Relaxed structures: P63mc GaN(10-10) on P21/m V2O5(001)

4 cells of GaN(10-10) on 3 of V2O5(001), with [1-210] along [100]; the film is strained by +2.7% and −1.8% in the plane and +0.0% along its normal. The learned potential PET-MAD placed the film on the substrate, for up to three pairs of terminations. DFT then relaxed up to 6 Å on each side of the interface, with the rest of the substrate held and the rest of the film rigid, and the same atoms of each slab alone.

The strained slab of P63mc GaN(10-10) alone (56 Ga and 56 N atoms), relaxed in r2SCAN+rVV10:
112
Lattice="0 6.2482 0 -10.6471 0 0 0 0 30.72" pbc="T T F"
N -9.261 1.25 6.671
N -3.937 1.25 6.671
N -9.261 4.374 6.671
N -3.937 4.374 6.671
Ga -7.467 1.25 6.921
Ga -2.144 1.25 6.921
Ga -7.467 4.374 6.921
Ga -2.144 4.374 6.921
Ga -9.936 2.812 7.464
N -6.586 2.812 7.541
Ga -4.612 2.812 7.464
N -1.262 2.812 7.541
Ga -9.936 5.936 7.464
N -6.586 5.936 7.541
Ga -4.612 5.936 7.464
N -1.262 5.936 7.541
N -9.277 2.812 9.387
Ga -7.316 2.812 9.433
N -3.953 2.812 9.387
Ga -1.993 2.812 9.433
N -9.277 5.936 9.387
Ga -7.316 5.936 9.433
N -3.953 5.936 9.387
Ga -1.993 5.936 9.433
N -6.604 1.25 10.314
N -1.281 1.25 10.314
Ga -9.942 1.25 10.297
Ga -4.619 1.25 10.297
Ga -9.942 4.374 10.297
N -6.604 4.374 10.314
Ga -4.619 4.374 10.297
N -1.281 4.374 10.314
Ga -7.297 1.249 12.141
Ga -1.974 1.249 12.141
N -9.274 1.252 12.136
N -3.951 1.252 12.136
N -9.274 4.376 12.136
Ga -7.297 4.373 12.141
N -3.951 4.376 12.136
Ga -1.974 4.373 12.141
Ga -9.959 2.813 13.068
N -6.612 2.812 13.072
Ga -4.635 2.813 13.068
N -1.289 2.812 13.072
Ga -9.959 5.938 13.068
N -6.612 5.936 13.072
Ga -4.635 5.938 13.068
N -1.289 5.936 13.072
N -9.274 2.814 14.893
Ga -7.297 2.811 14.898
N -3.951 2.814 14.893
Ga -1.974 2.811 14.898
N -9.274 5.938 14.893
Ga -7.297 5.935 14.898
N -3.951 5.938 14.893
Ga -1.974 5.935 14.898
N -6.612 1.25 15.829
N -1.289 1.25 15.829
Ga -9.959 1.251 15.824
Ga -4.635 1.251 15.824
Ga -9.959 4.375 15.824
N -6.612 4.374 15.829
Ga -4.635 4.375 15.824
N -1.289 4.374 15.829
N -9.274 1.252 17.649
N -3.951 1.252 17.649
N -9.274 4.376 17.649
N -3.951 4.376 17.649
Ga -7.297 1.249 17.654
Ga -1.974 1.249 17.654
Ga -7.297 4.373 17.654
Ga -1.974 4.373 17.654
Ga -9.959 2.813 18.581
N -6.612 2.812 18.585
Ga -4.635 2.813 18.581
N -1.289 2.812 18.585
Ga -9.959 5.938 18.581
N -6.612 5.936 18.585
Ga -4.635 5.938 18.581
N -1.289 5.936 18.585
N -9.265 2.812 20.407
Ga -7.281 2.811 20.421
N -3.941 2.812 20.407
Ga -1.957 2.811 20.421
N -9.265 5.936 20.407
Ga -7.281 5.935 20.421
N -3.941 5.936 20.407
Ga -1.957 5.935 20.421
N -6.615 1.249 21.337
N -1.292 1.249 21.337
Ga -9.979 1.25 21.281
Ga -4.655 1.25 21.281
Ga -9.979 4.374 21.281
N -6.615 4.373 21.337
Ga -4.655 4.374 21.281
N -1.292 4.373 21.337
N -9.249 1.249 23.179
N -3.925 1.249 23.179
N -9.249 4.373 23.179
N -3.925 4.373 23.179
Ga -7.276 1.249 23.25
Ga -1.952 1.249 23.25
Ga -7.276 4.373 23.25
Ga -1.952 4.373 23.25
Ga -10.132 2.812 23.79
Ga -4.809 2.812 23.79
Ga -10.132 5.936 23.79
Ga -4.809 5.936 23.79
N -6.6 2.81 24.054
N -1.276 2.81 24.054
N -6.6 5.934 24.054
N -1.276 5.934 24.054
